Relaxed structures from a DFT study of these cases:
- an O vacancy near the interface of amorphous HfO2 on amorphous InGa3Zn2O8
- an O vacancy with added Cl near the interface of amorphous HfO2 on amorphous InGa3Zn2O8

They can include metastable forms and reference structures, such as a clean host or a free molecule. Learned potentials proposed many of the starting structures, and made any amorphous part.

A periodic cell (ClGa30Hf40In10O159Zn20, charge +1), relaxed in r2SCAN:
260
Lattice="11 0 0 0 11 0 0 0 25.96" pbc="T T T"
O 6.267 8.388 0.011
Ga 0.862 4.828 0.202
O 0.626 1.325 0.395
Ga 1.806 9.357 0.557
O 4.511 5.726 0.741
O 4.278 10.981 0.668
O 0.486 8.091 0.849
O 3.437 8.447 0.915
Zn 4.776 1.878 0.992
O 10.274 5.827 0.951
In 9.741 2.434 1.101
O 7.703 9.954 1.31
Zn 7.29 0.843 1.707
O 1.83 5.516 1.677
O 7.179 5.854 1.709
Zn 7.08 7.965 1.778
In 9.796 9.801 1.814
O 1.058 10.373 1.948
Ga 1.413 1.298 2.133
O 6.225 2.616 2.144
Zn 5.71 4.566 2.076
Ga 4.502 9.766 2.094
O 3.166 2.028 2.18
Ga 0.508 6.78 2.272
O 9.023 7.776 2.336
O 0.603 3.047 2.377
O 9.342 0.85 2.466
Ga 8.893 5.613 2.53
In 3.467 6.763 2.464
O 8.909 3.725 2.562
Zn 2.635 3.842 2.703
O 5.236 8.074 2.853
O 5.778 0.052 2.976
O 1.713 7.856 3.166
O 4.244 4.897 3.38
O 3.358 10.159 3.493
Zn 7.557 2.864 3.62
O 10.588 5.809 3.564
Zn 4.065 1.007 3.699
Ga 1.511 9.667 3.728
Ga 0.164 4.079 3.878
O 10.312 9.642 3.981
O 1.175 0.77 4.062
O 8.172 6.056 4.292
In 10.086 0.797 4.492
In 9.066 7.953 4.486
Ga 6.753 10.654 4.463
O 1.896 4.277 4.574
Ga 5.46 7.883 4.702
O 7.106 8.89 4.701
O 8.022 0.985 4.924
O 3.479 6.904 4.87
O 10.254 2.965 5.026
O 6.629 3.551 5.113
O 3.687 1.994 5.246
Ga 3.47 5.054 5.158
Ga 7.213 5.196 5.551
O 1.626 9.351 5.594
O 5.883 6.434 5.716
O 5.868 0.266 5.962
In 1.902 1.284 5.996
Zn 5.075 2.897 6.148
Ga 2.77 8.054 6.092
O 4.581 8.714 6.333
O 9.746 7.917 6.453
O 10.817 0.347 6.554
Ga 7.447 1.143 6.747
Zn 0.012 9.344 6.669
Ga 10.444 3.415 6.79
O 4.078 4.519 6.836
Ga 4.741 10.407 7.099
O 1.054 2.674 7.321
O 7.917 5.219 7.284
O 10.515 5.167 7.267
O 3.039 0.068 7.384
Zn 5.668 7.267 7.398
O 6.298 2.337 7.582
O 9.079 2.34 7.55
Ga 9.103 6.643 7.612
O 2.051 7.462 7.682
O 8.305 10.791 7.768
Ga 9.917 0.667 8.187
Zn 0.939 5.93 8.163
O 7.407 7.685 8.212
O 5.767 10.437 8.615
In 7.686 3.618 8.665
Ga 4.238 4.683 8.737
O 0.402 9.829 8.661
Ga 7.436 9.455 8.832
O 4.559 6.674 8.869
Ga 2.2 10.365 8.868
Zn 1.814 2.64 9.004
Zn 5.457 1.55 9.192
O 3.783 2.913 9.216
O 10.218 6.921 9.193
Ga 2.866 7.427 9.41
O 2.382 5.486 9.513
O 3.466 9.208 9.542
O 6.012 4.631 9.601
O 1.967 0.789 9.973
O 9.932 1.055 10.027
Ga 10.712 8.679 9.987
O 7.181 2.051 10.086
O 8.935 9.393 10.103
In 6.323 6.657 10.179
O 8.904 4.153 10.382
O 6.409 8.848 10.471
Ga 9.567 5.864 10.647
O 1.37 7.825 10.595
Ga 4.856 9.918 10.659
O 4.832 0.739 10.809
O 1.161 3.171 10.752
Ga 8.318 0.928 10.992
Zn 0.502 0.36 11.094
O 8.175 6.9 11.107
Ga 1.826 4.912 11.238
In 3.301 2.027 11.255
Zn 7.187 3.451 11.555
Ga 7.945 8.826 11.643
O 0.016 5.338 11.662
O 0.038 9.559 11.809
In 10.326 3.055 11.858
O 3.358 4.042 11.859
O 5.077 6.66 11.864
O 7.678 10.711 12.214
O 4.477 9.368 12.362
O 8.418 2.121 12.474
Ga 4.675 5.057 12.541
Ga 1.145 8.075 12.483
O 10.976 1.191 12.753
O 2.069 6.319 12.846
O 2.8 0.974 12.969
O 6.071 3.973 12.967
Zn 5.675 8.075 13.159
O 7.574 8.268 13.33
Cl 8.801 4.872 13.393
Zn 10.287 10.358 13.424
O 10.608 7.474 13.453
O 0.651 3.565 13.619
Zn 3.467 10.24 13.635
Hf 0.303 5.577 13.854
O 2.118 8.645 14.037
Hf 7.407 0.818 14.076
Hf 1.442 1.759 14.19
O 4.288 5.302 14.391
Zn 8.897 7.47 14.472
Hf 3.19 6.987 14.725
O 8.882 10.678 14.746
O 5.761 2.018 14.769
O 4.936 7.98 14.958
O 0.501 10.776 14.964
Hf 5.632 4.004 15.102
O 6.114 10.61 15.25
O 8.562 2.195 15.289
O 1.677 5.699 15.352
O 3.011 2.472 15.466
O 3.235 10.611 15.525
O 10.111 5.827 15.595
O 7.206 5.038 15.748
O 0.494 1.988 15.968
Hf 9.055 4.089 15.971
Hf 4.586 0.976 16.126
O 7.972 7.875 16.119
Hf 9.909 0.805 16.15
Hf 1.517 9.462 16.179
Hf 6.182 8.866 16.414
O 2.708 7.723 16.598
O 10.98 8.044 16.692
O 5.272 3.901 17.07
O 10.938 4.046 17.067
Hf 0.678 6.145 17.089
Hf 1.862 2.957 17.19
O 5.469 7.18 17.549
O 10.185 10.336 17.499
O 5.946 1.19 17.615
Hf 9.137 8.453 17.738
O 8.415 4.228 17.789
Hf 6.782 5.626 17.847
O 3.479 1.806 17.884
O 9.491 1.784 17.913
O 4.944 9.703 17.902
O 7.518 9.695 17.879
O 2.12 10.1 17.9
O 2.166 4.824 18.012
Hf 3.676 8.079 18.448
O 1.045 1.822 18.67
O 8.221 6.816 18.669
Hf 5.256 2.799 18.837
O 10.74 5.727 18.909
Hf 10.11 3.592 18.962
O 1.65 7.498 18.988
Hf 6.405 10.918 19.218
Hf 10.064 0.371 19.282
Hf 2.662 0.479 19.352
O 6.059 4.724 19.453
O 10.124 8.409 19.543
O 3.836 6.44 19.675
O 6.913 2.064 19.807
Hf 1.783 5.615 19.939
O 4.625 0.914 19.991
O 3.256 9.408 20.09
O 8.35 10.776 20.122
O 0.769 10.757 20.201
O 8.874 4.487 20.289
O 4.149 3.418 20.446
O 0.726 3.897 20.367
O 9.868 2.036 20.483
Hf 9.455 6.471 20.462
Hf 0.955 8.743 20.527
O 6.125 9.717 20.914
O 2.369 1.557 21.17
Hf 4.733 5.302 21.2
Hf 7.6 3.233 21.295
O 0.401 6.765 21.272
O 8.04 7.657 21.314
Hf 0.569 2.25 21.549
O 2.657 5.579 21.758
Hf 8.084 9.6 21.812
Hf 4.366 9.026 21.878
O 10.253 9.439 21.931
Hf 4.207 1.995 22.03
O 6.636 4.883 21.992
O 5.281 7.158 22.021
O 2.278 8.417 22.146
O 6.223 2.123 22.512
O 9.135 5.711 22.495
O 4.242 10.945 22.531
O 8.705 2.783 22.933
O 4.241 3.96 22.915
Hf 7.226 6.66 22.962
O 0.491 3.448 23.135
Hf 1.628 6.744 23.095
O 0.42 0.913 23.241
O 7.152 8.701 23.474
O 8.656 10.738 23.483
Hf 10.649 10.13 23.741
Hf 9.673 4.341 23.857
O 3.175 1.7 24.026
O 0.335 8.19 23.976
O 4.257 8.903 24.021
Hf 7.106 2.195 24.415
O 3.093 6.34 24.419
O 0.303 5.772 24.515
O 5.786 5.95 24.473
Hf 3.926 10.844 24.567
O 6.072 0.302 24.702
Hf 1.274 2.153 24.68
Hf 4.138 4.466 24.805
O 8.443 6.64 24.753
O 8.027 3.946 25.029
O 1.919 10.296 24.959
Hf 7.488 9.934 25.144
O 5.427 2.994 25.411
Hf 10.185 7.341 25.4
Hf 4.624 7.441 25.367
O 10.67 3.48 25.526
O 2.326 3.802 25.489
O 9.596 9.409 25.496
Zn 7.21 5.487 25.81
O 8.215 1.295 25.89

A periodic cell (ClGa30Hf40In10O159Zn20, charge +1), relaxed in r2SCAN:
260
Lattice="11 0 0 0 11 0 0 0 25.96" pbc="T T T"
Ga 0.889 4.807 0.218
O 0.651 1.301 0.369
Ga 1.839 9.316 0.551
O 4.548 5.697 0.727
O 4.302 10.963 0.663
O 0.575 8.003 0.816
O 3.485 8.424 0.906
Zn 4.791 1.863 0.993
O 10.291 5.793 0.963
In 9.751 2.419 1.092
O 7.699 9.937 1.321
Zn 7.295 0.83 1.712
O 1.858 5.487 1.693
O 7.202 5.838 1.709
Zn 7.104 7.943 1.792
In 9.798 9.803 1.82
O 1.055 10.337 1.924
Ga 1.421 1.274 2.115
O 6.239 2.598 2.145
Zn 5.735 4.55 2.093
Ga 4.52 9.75 2.094
O 3.175 2.008 2.173
Ga 0.53 6.753 2.281
O 9.065 7.767 2.318
O 0.612 3.025 2.362
O 9.349 0.842 2.467
Ga 8.914 5.585 2.53
In 3.486 6.751 2.458
O 8.917 3.7 2.561
Zn 2.66 3.818 2.71
O 5.252 8.059 2.858
O 5.781 0.037 2.981
O 1.725 7.841 3.168
O 4.26 4.899 3.384
O 3.356 10.142 3.476
Zn 7.575 2.834 3.631
O 10.601 5.784 3.57
Zn 4.068 0.985 3.696
Ga 1.51 9.653 3.72
Ga 0.18 4.052 3.871
O 1.175 0.747 4.041
O 10.319 9.634 3.977
O 8.177 6.055 4.278
In 10.086 0.787 4.496
In 9.082 7.943 4.477
Ga 6.757 10.642 4.468
O 1.911 4.261 4.563
Ga 5.465 7.881 4.711
O 7.119 8.879 4.692
O 8.016 0.986 4.92
O 3.476 6.906 4.884
O 10.258 2.949 5.017
O 6.617 3.558 5.089
O 3.684 1.961 5.246
Ga 3.47 5.059 5.16
Ga 7.212 5.196 5.535
O 1.633 9.362 5.592
O 5.881 6.429 5.717
O 5.867 0.244 5.966
In 1.901 1.235 5.987
Zn 5.065 2.896 6.127
Ga 2.775 8.064 6.105
O 4.588 8.712 6.344
O 9.752 7.912 6.445
O 10.806 0.329 6.548
Zn 0.022 9.331 6.685
Ga 7.433 1.134 6.751
Ga 10.454 3.405 6.783
O 4.069 4.511 6.836
Ga 4.742 10.403 7.119
O 1.067 2.652 7.283
O 7.904 5.229 7.272
O 10.505 5.159 7.253
O 3.036 0.054 7.409
Zn 5.66 7.245 7.41
O 9.074 2.334 7.532
O 6.278 2.341 7.561
Ga 9.079 6.658 7.608
O 2.037 7.503 7.699
O 8.29 10.776 7.76
Zn 0.919 5.957 8.131
Ga 9.898 0.655 8.18
O 7.389 7.691 8.214
In 7.678 3.621 8.633
O 5.76 10.467 8.637
Ga 4.213 4.682 8.737
O 0.393 9.843 8.676
Ga 7.414 9.456 8.848
O 4.531 6.665 8.874
Ga 2.199 10.354 8.9
Zn 1.823 2.587 8.971
Zn 5.419 1.561 9.191
O 3.765 2.917 9.244
O 10.197 6.937 9.175
Ga 2.84 7.434 9.445
O 2.344 5.5 9.486
O 6.001 4.627 9.602
O 3.471 9.21 9.585
O 1.97 0.787 10.001
O 9.89 1.037 10.012
O 7.168 2.039 10.022
Ga 10.701 8.688 10.004
O 8.914 9.36 10.111
In 6.267 6.652 10.213
O 8.88 4.178 10.362
O 6.358 8.841 10.488
O 0.996 3.183 10.611
Ga 9.537 5.894 10.628
O 1.352 7.876 10.626
Ga 4.832 9.944 10.723
O 4.818 0.775 10.848
Ga 8.276 0.922 10.981
Zn 0.479 0.372 11.092
Ga 1.698 4.837 11.139
O 8.126 6.889 11.127
In 3.272 2.031 11.319
Zn 7.062 3.435 11.469
O 0.012 5.481 11.636
Ga 7.908 8.805 11.655
In 10.209 3.063 11.793
O 3.244 4.082 11.832
O 4.969 6.727 11.862
O 0 9.576 11.86
O 7.629 10.677 12.158
O 8.268 2.131 12.449
Ga 4.527 5.132 12.548
Ga 1.101 8.124 12.55
O 4.451 9.498 12.458
O 10.793 1.195 12.677
O 5.965 4.035 12.846
O 2.073 6.456 12.941
O 2.564 1.034 12.987
Zn 5.601 8.12 13.182
O 0.713 3.652 13.347
Cl 8.791 4.824 13.409
O 7.511 8.257 13.352
Zn 10.174 10.43 13.41
O 10.553 7.478 13.52
Zn 3.355 10.356 13.704
Hf 0.323 5.594 13.845
Hf 7.185 0.777 14.012
O 2.032 8.751 14.143
Hf 1.162 1.849 14.193
O 5.422 1.905 14.43
O 4.294 5.309 14.426
Zn 8.836 7.465 14.493
O 8.74 10.624 14.681
Hf 3.163 7.031 14.762
Hf 5.647 3.899 14.946
O 4.913 8.018 14.992
O 0.409 0.001 15.109
O 10.492 2.392 15.327
O 6.03 10.629 15.317
O 7.992 2.086 15.367
O 1.704 5.675 15.354
O 2.476 2.405 15.611
O 10.167 5.674 15.617
O 3.192 10.68 15.625
O 7.144 4.884 15.778
Hf 9.136 3.899 15.899
Hf 9.615 0.798 16.091
Hf 4.585 1.073 16.14
O 7.931 7.711 16.216
Hf 1.46 9.563 16.232
Hf 6.173 8.875 16.458
O 2.646 7.735 16.632
O 4.911 3.27 16.683
O 10.96 8.012 16.672
O 0.134 3.941 17.132
Hf 0.722 6.131 17.073
Hf 1.975 3.037 17.409
O 10.286 10.353 17.448
O 5.463 7.176 17.521
O 5.968 1.095 17.627
O 8.601 4.337 17.71
Hf 6.997 5.791 17.686
Hf 9.214 8.483 17.747
O 7.607 9.762 17.789
O 9.414 1.794 17.885
O 3.472 1.72 18.003
O 5.02 9.636 18.024
O 2.166 10.015 17.983
O 2.302 4.938 18.051
Hf 3.681 8.07 18.456
O 0.969 1.706 18.588
Hf 5.32 2.759 18.746
O 8.305 6.888 18.727
Hf 10.128 3.579 18.93
O 10.792 5.726 18.905
O 6.055 4.666 18.964
O 1.676 7.52 19.054
Hf 10.159 0.392 19.22
Hf 6.477 10.899 19.247
Hf 2.728 0.4 19.416
O 10.181 8.454 19.544
O 3.87 6.463 19.734
O 6.974 2.053 19.782
O 4.703 0.889 20.042
Hf 1.798 5.645 19.962
O 3.3 9.406 20.146
O 8.439 10.752 20.11
O 8.886 4.483 20.244
O 0.809 3.851 20.281
O 0.807 10.78 20.266
O 4.311 3.425 20.419
O 9.886 2.044 20.476
Hf 9.5 6.449 20.462
Hf 0.982 8.759 20.576
O 6.201 9.707 20.96
O 2.422 1.617 21.135
Hf 4.712 5.3 21.226
Hf 7.683 3.182 21.285
O 0.422 6.759 21.301
O 8.106 7.649 21.32
Hf 0.596 2.245 21.543
O 6.663 4.876 21.817
O 2.666 5.541 21.785
Hf 8.166 9.592 21.819
Hf 4.422 9.011 21.896
Hf 4.277 1.98 21.999
O 10.319 9.418 21.97
O 5.329 7.141 22.05
O 2.322 8.393 22.183
O 6.281 2.11 22.506
O 9.149 5.647 22.451
O 4.259 10.936 22.531
O 4.282 3.945 22.907
Hf 7.266 6.628 22.928
O 8.74 2.773 22.964
O 0.5 3.45 23.117
Hf 1.653 6.73 23.123
O 0.472 0.899 23.227
O 7.256 8.65 23.494
O 8.711 10.724 23.504
Hf 10.707 10.12 23.776
Hf 9.674 4.357 23.895
O 3.201 1.692 24.029
O 0.35 8.164 23.994
O 4.319 8.895 24.032
Hf 7.142 2.157 24.417
O 5.833 5.905 24.448
O 3.14 6.323 24.416
O 0.335 5.753 24.533
Hf 3.945 10.836 24.567
O 6.1 0.268 24.688
Hf 1.297 2.158 24.665
O 8.521 6.498 24.711
Hf 4.172 4.435 24.807
O 1.94 10.252 24.947
O 8.05 3.888 25.078
Hf 7.522 9.915 25.151
O 5.452 2.957 25.403
Hf 10.206 7.317 25.42
Hf 4.677 7.412 25.358
O 10.7 3.463 25.527
O 2.354 3.794 25.488
O 9.629 9.379 25.53
Zn 7.226 5.452 25.814
O 8.24 1.242 25.892
O 6.339 8.327 25.957

A periodic cell (ClGa30Hf40In10O159Zn20, charge +1), relaxed in r2SCAN:
260
Lattice="11 0 0 0 11 0 0 0 25.96" pbc="T T T"
O 6.327 8.402 0.009
Ga 0.905 4.838 0.215
O 0.675 1.337 0.369
Ga 1.851 9.359 0.551
O 4.552 5.743 0.746
O 4.311 10.994 0.663
O 0.573 8.057 0.83
O 3.485 8.463 0.919
Zn 4.808 1.891 0.992
O 10.316 5.825 0.952
In 9.771 2.451 1.09
O 7.737 9.97 1.322
Zn 7.322 0.859 1.722
O 1.875 5.522 1.69
O 7.216 5.874 1.714
Zn 7.121 7.979 1.786
In 9.831 9.826 1.817
O 1.081 10.379 1.925
Ga 1.443 1.312 2.12
O 6.254 2.624 2.142
Zn 5.753 4.582 2.094
Ga 4.539 9.78 2.097
O 3.197 2.043 2.177
Ga 0.546 6.784 2.279
O 9.079 7.79 2.319
O 0.633 3.061 2.361
O 9.378 0.871 2.458
O 8.919 3.727 2.543
Ga 8.929 5.61 2.532
In 3.502 6.782 2.474
Zn 2.688 3.855 2.712
O 5.271 8.089 2.862
O 5.806 0.061 2.986
O 1.736 7.869 3.178
O 4.288 4.924 3.392
O 3.377 10.174 3.478
Zn 7.593 2.857 3.627
O 10.618 5.807 3.561
Zn 4.093 1.018 3.696
Ga 1.531 9.683 3.719
Ga 0.218 4.086 3.88
O 1.198 0.775 4.04
O 10.354 9.659 3.972
O 8.198 6.07 4.285
In 10.11 0.815 4.49
In 9.108 7.962 4.468
Ga 6.778 10.657 4.476
O 1.946 4.304 4.565
Ga 5.498 7.889 4.715
O 7.145 8.893 4.691
O 8.038 1.004 4.907
O 3.505 6.939 4.876
O 10.278 2.974 5.001
O 6.638 3.564 5.094
Ga 3.511 5.09 5.172
O 3.709 1.967 5.262
Ga 7.24 5.2 5.539
O 1.681 9.407 5.6
O 5.891 6.419 5.708
O 5.912 0.249 5.992
In 1.934 1.201 5.992
Zn 5.084 2.91 6.143
Ga 2.815 8.095 6.105
O 9.811 7.916 6.413
O 4.633 8.714 6.364
O 10.828 0.342 6.543
Ga 7.481 1.169 6.745
Zn 0.047 9.352 6.666
Ga 10.485 3.415 6.769
O 4.099 4.535 6.854
Ga 4.794 10.4 7.142
O 10.565 5.175 7.198
O 1.092 2.643 7.266
O 7.935 5.231 7.277
O 3.093 0.061 7.429
Zn 5.719 7.223 7.417
O 9.102 2.337 7.503
O 6.314 2.363 7.564
Ga 9.123 6.669 7.577
O 2.11 7.491 7.696
O 8.317 10.801 7.76
Zn 0.968 5.952 8.13
O 7.451 7.71 8.131
Ga 9.929 0.675 8.185
In 7.726 3.621 8.645
O 0.452 9.836 8.639
O 5.791 10.467 8.685
Ga 4.237 4.672 8.768
Ga 7.472 9.438 8.815
Zn 1.904 2.587 8.917
O 4.618 6.64 8.905
Ga 2.239 10.346 8.903
O 10.291 6.932 9.114
Zn 5.436 1.555 9.179
O 3.833 2.892 9.201
Ga 2.896 7.435 9.438
O 2.423 5.522 9.508
O 3.518 9.206 9.601
O 6.044 4.552 9.732
O 1.971 0.774 9.988
O 9.939 1.072 10.021
O 7.22 2.01 9.994
Ga 10.762 8.69 9.958
O 8.98 9.26 10.001
O 9.138 4.126 10.149
In 6.258 6.599 10.308
Ga 9.634 5.859 10.526
O 6.41 8.797 10.484
O 1.283 3.201 10.628
O 1.386 7.889 10.625
Ga 4.906 9.96 10.705
O 4.843 0.812 10.889
Ga 8.312 0.926 11.011
O 8.188 6.792 11.04
Zn 0.554 0.351 11.188
Ga 1.885 4.93 11.245
In 3.223 2.038 11.316
Zn 6.705 3.246 11.456
In 10.401 3.122 11.561
O 0.074 5.399 11.56
Ga 8.013 8.674 11.579
O 3.441 4.074 11.812
O 10.98 9.589 11.867
O 5.033 6.665 11.994
O 7.997 10.5 12.113
O 7.796 1.946 12.519
Ga 1.062 8.107 12.526
O 4.54 9.546 12.462
O 10.598 1.291 12.612
Ga 4.62 5.075 12.741
O 2.373 0.953 12.901
O 2.097 6.338 12.853
O 5.994 3.916 13.052
Zn 9.733 10.54 13.147
Zn 5.667 8.159 13.204
O 0.814 3.621 13.274
Cl 8.881 4.587 13.267
O 7.581 8.143 13.287
O 10.543 7.373 13.396
Zn 3.257 10.313 13.597
Hf 0.309 5.518 13.788
Hf 7.003 1.024 14.132
O 2.02 8.66 14.077
Hf 1.06 1.841 14.188
Zn 8.869 7.342 14.463
O 4.322 5.245 14.583
Hf 3.167 6.965 14.748
O 8.592 10.918 14.731
O 5.181 1.884 14.864
O 4.923 7.944 14.991
O 0.373 0.018 15.168
O 10.291 2.404 15.227
Hf 5.793 3.871 15.181
O 7.621 2.523 15.312
O 1.651 5.678 15.311
O 6.015 10.511 15.29
O 10.112 5.7 15.546
O 3.056 10.605 15.512
O 2.241 2.532 15.605
O 7.248 5.149 15.758
Hf 9.057 3.974 15.909
Hf 9.698 0.746 16.128
O 8.04 7.902 16.114
Hf 1.403 9.515 16.221
Hf 4.596 0.585 16.349
Hf 6.213 8.775 16.401
O 2.633 7.714 16.601
O 10.936 7.984 16.689
Hf 0.673 6.109 17.039
O 0.049 3.931 17.121
O 5.349 3.962 17.143
Hf 1.926 3.049 17.43
O 10.271 10.296 17.479
O 5.499 7.222 17.618
O 6.061 1.187 17.676
O 4.853 9.794 17.679
O 8.463 4.228 17.771
Hf 6.815 5.608 17.828
Hf 9.149 8.439 17.776
O 3.547 1.799 17.914
O 9.427 1.755 17.887
O 7.514 9.684 17.913
O 2.17 10.026 17.937
O 2.256 4.976 17.995
Hf 3.649 8.115 18.419
O 1.013 1.619 18.541
O 8.252 6.81 18.681
Hf 5.344 2.798 18.849
Hf 10.076 3.58 18.939
O 10.767 5.73 18.893
O 1.678 7.558 19.057
Hf 10.213 0.38 19.232
Hf 6.569 10.997 19.294
Hf 2.752 0.415 19.384
O 6.156 4.708 19.499
O 10.146 8.415 19.577
O 3.86 6.465 19.682
O 7.009 2.075 19.851
Hf 1.814 5.662 19.936
O 4.717 0.92 20.011
O 3.411 9.438 20.077
O 8.487 10.794 20.136
O 0.863 3.828 20.193
O 0.86 10.738 20.244
O 8.928 4.489 20.312
O 4.209 3.428 20.44
O 9.965 2.037 20.45
Hf 9.482 6.475 20.461
Hf 0.95 8.741 20.589
O 6.229 9.764 20.95
O 2.424 1.578 21.119
Hf 4.763 5.325 21.189
Hf 7.614 3.296 21.33
O 0.421 6.742 21.297
O 8.094 7.679 21.327
Hf 0.629 2.287 21.534
O 2.685 5.572 21.757
Hf 8.181 9.621 21.834
Hf 4.447 9.041 21.878
Hf 4.252 2.013 22.031
O 6.651 4.917 22.031
O 5.336 7.18 22.022
O 10.331 9.435 21.973
O 2.346 8.408 22.129
O 6.255 2.145 22.525
O 9.155 5.716 22.488
O 4.276 10.961 22.529
O 8.734 2.818 22.942
O 4.272 3.977 22.915
Hf 7.273 6.688 22.972
O 0.518 3.495 23.099
Hf 1.682 6.745 23.106
O 0.482 0.94 23.222
O 7.234 8.722 23.494
O 8.739 10.757 23.506
Hf 10.736 10.152 23.779
Hf 9.696 4.38 23.877
O 3.208 1.714 24.015
O 0.394 8.197 23.986
O 4.314 8.919 24.024
Hf 7.141 2.205 24.424
O 3.149 6.359 24.419
O 0.351 5.782 24.52
O 5.834 5.968 24.484
Hf 3.964 10.857 24.563
O 6.111 0.311 24.694
Hf 1.31 2.189 24.665
Hf 4.186 4.487 24.805
O 8.509 6.604 24.751
O 1.946 10.291 24.942
O 8.074 3.937 25.07
Hf 7.545 9.969 25.158
O 5.463 3.003 25.408
Hf 10.238 7.351 25.409
Hf 4.678 7.46 25.38
O 10.716 3.491 25.516
O 2.369 3.825 25.48
O 9.661 9.42 25.52
Zn 7.249 5.491 25.821
O 8.249 1.28 25.886
